Relaxed surfaces of Pb2ZrTiO6 (Fm-3m)

Miller indices refer to the conventional cell with roughly a = 8.1 Å. A slab's termination, or an adsorbate's site, needn't be the most stable one. Unless it was free, the lattice is the bulk crystal's, which may come from another functional.

A (210) slab (36 O, 12 Pb, 6 Ti and 6 Zr atoms), relaxed in r2SCAN with the first 24 atoms held:
60
Lattice="8.0865 0 0 -4.0433 9.041 0 0 0 25.9046" pbc="T T F"
O 4.043 3.561 11.116
Pb -2.022 8.137 11.144
Pb 2.022 8.137 11.144
O 0 3.672 11.172
O 4.043 0.932 11.993
O -1.96 5.425 12.048
Ti 0 5.425 12.048
O 1.96 5.425 12.048
Zr 4.043 5.425 12.048
O 0 0.876 12.104
O 0 7.177 12.925
Pb 2.022 2.712 12.952
Pb 6.065 2.712 12.952
O 4.043 7.288 12.98
O 0 4.548 13.801
Ti 0 0 13.856
O 1.96 0 13.856
Zr 4.043 0 13.856
O 6.127 0 13.856
O 4.043 4.493 13.912
O 0 1.753 14.733
O 4.043 1.864 14.788
Pb -2.022 6.329 14.761
Pb 2.022 6.329 14.761
Pb 2.048 4.628 7.246
O 0.411 5.956 7.21
O 3.2 6.465 7.453
Pb 6.027 1.212 7.613
O -2.137 7.535 8.243
O -0.499 2.724 8.434
O 4.51 2.66 8.542
Zr -0.205 7.255 8.513
Ti 4.17 7.382 8.618
O 7.614 0.011 9.099
O 0.59 9.005 9.054
Pb 6.097 4.172 9.392
O 2.151 1.557 10.115
Zr 0.097 1.873 10.2
Ti 4.051 1.925 10.221
O 4.078 6.558 10.221
O -0.055 6.456 10.281
O 6.051 1.927 10.571
O 2.036 3.498 15.333
O 4.098 8.01 15.624
Ti 4.036 3.5 15.684
Zr -0.097 3.551 15.705
O -0.035 7.908 15.683
O 5.936 3.867 15.79
Pb 1.99 1.253 16.513
O 0.472 5.413 16.806
O 3.453 5.461 16.851
Ti -0.127 7.083 17.287
O 3.577 2.765 17.363
Zr 4.248 7.211 17.391
O 0.499 2.701 17.471
O -1.906 6.93 17.661
Pb 2.059 4.212 18.291
O 0.843 8.001 18.452
Pb 6.039 0.797 18.658
O 3.633 8.51 18.694

A (210) slab (36 O, 12 Pb, 6 Ti and 6 Zr atoms), relaxed in r2SCAN with the first 20 atoms held:
60
Lattice="8.0865 0 0 -4.0433 9.041 0 0 0 25.0282" pbc="T T F"
O 0 8.165 11.116
Ti 0 3.616 11.172
O 1.96 3.616 11.172
Zr 4.043 3.616 11.172
O 6.127 3.616 11.172
O 4.043 8.109 11.227
O 0 5.369 12.048
Pb 2.022 0.904 12.076
Pb 6.065 0.904 12.076
O 4.043 5.48 12.104
O 0 2.74 12.925
O 4.043 2.685 13.035
O -2.084 7.233 12.98
Zr 0 7.233 12.98
O 2.084 7.233 12.98
Ti 4.043 7.233 12.98
O 4.043 0.055 13.912
Pb -2.022 4.52 13.884
Pb 2.022 4.52 13.884
O 4.043 8.986 13.856
O -2.131 5.266 7.265
O 2.131 5.266 7.265
O 0 1.408 7.729
Zr 0 5.545 7.697
O 4.043 1.189 7.786
Ti 4.043 5.519 7.761
Pb 2.019 2.558 8.444
Pb 6.067 2.558 8.444
O 4.043 7.136 8.49
O 0 7.258 8.504
Zr 0 0.104 9.198
Ti 4.043 0.14 9.207
O 0 4.405 9.239
O 4.043 4.429 9.162
O 2.071 0.044 9.48
O 6.016 0.044 9.48
O 4.043 1.722 10.364
O 0 1.825 10.425
Pb -2.011 6.682 10.436
Pb 2.011 6.682 10.436
O 0 6.046 14.746
O 4.043 6.189 14.701
Zr 0 1.697 14.821
Ti 4.043 1.604 14.931
O 2.08 1.996 14.989
O 6.007 1.996 14.989
O 4.043 3.421 16.177
O 0 3.463 16.182
O 4.043 0.799 16.543
Ti 0 5.51 16.483
Zr 4.043 5.486 16.515
Pb -2.132 8.217 16.538
Pb 2.132 8.217 16.538
O 0 0.739 16.625
O -1.964 5.149 16.656
O 1.964 5.149 16.656
Pb 2.012 2.764 17.213
Pb 6.075 2.764 17.213
O 0 6.961 17.453
O 4.043 7.133 17.579

A (211) slab (42 O, 14 Pb, 7 Ti and 7 Zr atoms), relaxed in r2SCAN with the first 26 atoms held:
70
Lattice="5.718 0 0 0 14.0062 0 0 0 26.6052" pbc="T T F"
O 2.859 1.203 11.601
Pb 0 1.167 11.652
Zr 0 4.669 11.652
O 2.859 8.135 11.703
Pb 0 8.17 11.652
Ti 0 11.672 11.652
O 1.473 5.872 12.503
O 4.245 5.872 12.503
O 1.386 12.803 12.452
O 4.332 12.803 12.452
Zr 2.859 0 13.303
Pb 2.859 3.502 13.303
Ti 2.859 7.003 13.303
O 0 10.54 13.252
Pb 2.859 10.505 13.303
O 0 3.466 13.353
O 1.473 8.135 14.103
O 4.245 8.135 14.103
O 1.386 1.203 14.153
O 4.332 1.203 14.153
O 2.859 5.872 14.903
Ti 0 2.334 14.953
Pb 0 5.836 14.953
Zr 0 9.337 14.953
Pb 0 12.839 14.953
O 2.859 12.803 15.004
O 5.364 6.116 7.134
O 5.247 12.885 7.13
Pb 4.959 10.765 7.343
Pb 5.301 3.984 7.944
O 3.115 10.778 8.465
Zr 0.038 0.114 8.555
O 3.178 3.717 8.582
Ti 5.712 7.094 8.559
O 1.696 1.172 8.929
O 1.547 8.003 8.915
O 4.443 8.218 9.192
O 4.434 1.358 9.257
O 5.676 5.696 9.788
Ti 2.855 2.305 9.886
Zr 2.819 9.279 9.891
Pb 2.841 5.449 10.106
O 0.024 12.88 10.062
Pb 2.899 12.491 10.161
O 1.431 3.455 10.717
O 1.379 10.545 10.799
O 4.122 3.544 11.022
O 4.232 10.596 10.981
O 4.232 3.41 15.625
O 4.122 10.462 15.583
O 1.379 3.462 15.806
O 1.431 10.551 15.888
Pb 2.899 1.515 16.444
O 0.024 1.127 16.544
Pb 2.841 8.557 16.499
Zr 2.819 4.727 16.714
Ti 2.855 11.702 16.719
O 5.676 8.311 16.817
O 4.434 12.649 17.349
O 4.443 5.788 17.413
O 1.547 6.003 17.691
O 1.696 12.835 17.676
Ti 5.712 6.912 18.046
O 3.178 10.289 18.023
Zr 0.038 13.893 18.05
O 3.115 3.228 18.14
Pb 5.301 10.023 18.661
Pb 4.959 3.241 19.262
O 5.247 1.122 19.475
O 5.364 7.89 19.471

A (100) slab (18 O, 6 Pb, 3 Ti and 3 Zr atoms), relaxed in r2SCAN with the first 10 atoms held:
30
Lattice="5.718 0 0 0 5.718 0 0 0 25.1701" pbc="T T F"
O 2.859 2.859 11.543
Pb 2.859 0 11.605
Pb 0 2.859 11.605
O 0 0 11.667
Ti 0 0 13.627
O 1.386 1.386 13.627
O 4.332 1.386 13.627
Zr 2.859 2.859 13.627
O 1.386 4.332 13.627
O 4.332 4.332 13.627
O 0 0 7.501
O 2.859 2.859 7.606
Pb 2.859 0 7.738
Pb 0 2.859 7.738
Ti 2.859 2.859 9.428
Zr 0 0 9.501
O 1.472 1.472 9.504
O 4.246 1.472 9.504
O 1.472 4.246 9.504
O 4.246 4.246 9.504
O 0 0 15.684
O 2.859 2.859 15.744
Pb 2.859 0 15.878
Pb 0 2.859 15.878
Ti 2.859 2.859 17.536
Zr 0 0 17.631
O 1.479 1.479 17.679
O 4.239 1.479 17.679
O 1.479 4.239 17.679
O 4.239 4.239 17.679

A (331) slab (72 O, 24 Pb, 12 Ti and 12 Zr atoms), relaxed in r2SCAN with the first 42 atoms held:
120
Lattice="11.4361 0 0 2.859 12.4621 0 0 0 26.131" pbc="T T F"
Zr 5.718 9.183 11.21
Zr 11.436 9.183 11.21
O 1.473 0.974 11.631
O 4.245 0.974 11.631
O 7.191 0.974 11.631
O 9.963 0.974 11.631
Pb 2.859 7.215 11.674
O 5.718 7.155 11.688
Pb 8.577 7.215 11.674
O 11.436 7.155 11.688
Ti 5.718 5.247 12.138
Ti 11.436 5.247 12.138
Pb 2.859 3.28 12.602
O 5.718 3.34 12.588
Pb 8.577 3.28 12.602
O 11.436 3.34 12.588
O 4.245 9.521 12.644
O 7.191 9.521 12.644
O 9.963 9.521 12.644
O 12.909 9.521 12.644
Zr 5.718 1.312 13.066
Zr 11.436 1.312 13.066
O 1.386 5.565 13.487
O 4.332 5.565 13.487
O 7.104 5.565 13.487
O 10.05 5.565 13.487
O 2.859 11.746 13.544
O 8.577 11.746 13.544
Pb 5.718 11.806 13.529
Pb 11.436 11.806 13.529
Ti 2.859 9.839 13.993
Ti 8.577 9.839 13.993
O 2.859 7.931 14.443
O 8.577 7.931 14.443
O 1.473 1.65 14.5
O 4.245 1.65 14.5
O 7.191 1.65 14.5
O 9.963 1.65 14.5
Pb 5.718 7.871 14.457
Pb 11.436 7.871 14.457
Zr 2.859 5.903 14.921
Zr 8.577 5.903 14.921
Pb 10.933 5.637 7.248
O 8.715 9.547 7.3
O 2.812 10.074 7.467
Pb 5.396 2.501 7.715
Zr 2.782 12.014 7.707
O 9.844 3.932 7.858
O 4.159 4.255 7.912
Pb 10.693 10.685 7.881
O 1.027 4.455 8.202
O 6.816 4.064 8.269
Pb 6.105 10.892 8.303
O 1.484 0.115 8.6
O 8.847 6.555 8.566
O 2.892 6.75 8.576
Ti 8.673 8.404 8.66
Ti 2.891 8.556 8.688
O 9.959 0.115 8.793
Pb 5.564 5.953 8.844
O 4.238 0.308 8.999
O 10.071 12.427 9.046
Zr 2.686 4.666 9.244
Zr 8.487 4.469 9.278
O 10.159 9.1 9.528
O 4.366 8.873 9.621
Pb 11.251 2.934 9.7
O 7.267 8.857 9.711
O 2.763 2.614 9.84
O 13.035 8.92 9.847
O 8.655 2.49 9.891
Ti 8.479 0.698 10.282
Ti 2.908 0.874 10.291
O 5.739 11.162 10.561
O 10.14 4.769 10.717
O 4.392 5.113 10.663
Pb 8.503 11.592 10.676
O 7.265 5.151 10.867
O 11.634 11.221 10.918
O 1.589 4.949 10.987
Pb 2.622 11.284 11.076
Pb 5.956 3.802 15.055
O 6.988 10.136 15.144
O 8.379 3.865 15.214
O 12.749 9.934 15.264
O 9.874 10.317 15.414
Pb 11.51 3.494 15.455
O 4.185 9.973 15.468
O 2.838 3.924 15.571
Ti 2.81 1.749 15.84
Ti 8.675 1.926 15.849
O 8.499 0.133 16.24
O 2.955 0.01 16.291
O 6.978 6.166 16.284
O 12.746 6.229 16.42
Pb 8.762 12.152 16.431
O 4.211 6.213 16.51
O 9.854 5.985 16.603
Zr 5.891 10.42 16.887
Zr 11.526 10.617 16.853
O 1.48 2.316 17.132
O 9.942 2.659 17.085
O 7.195 2.508 17.338
Pb 3.013 9.133 17.287
Ti 5.686 6.53 17.443
O 4.234 2.509 17.531
Ti 11.34 6.682 17.471
O 5.685 8.336 17.555
O 11.166 8.531 17.565
Pb 2.472 4.193 17.828
O 7.55 10.63 17.929
O 13.197 11.022 17.862
O 4.418 10.831 18.219
Pb 9.32 4.401 18.25
O 10.169 11.154 18.273
Pb 0.322 0.123 18.416
Zr 5.795 3.071 18.424
O 5.765 5.012 18.664
O 11.298 5.539 18.831
Pb 9.08 9.449 18.883
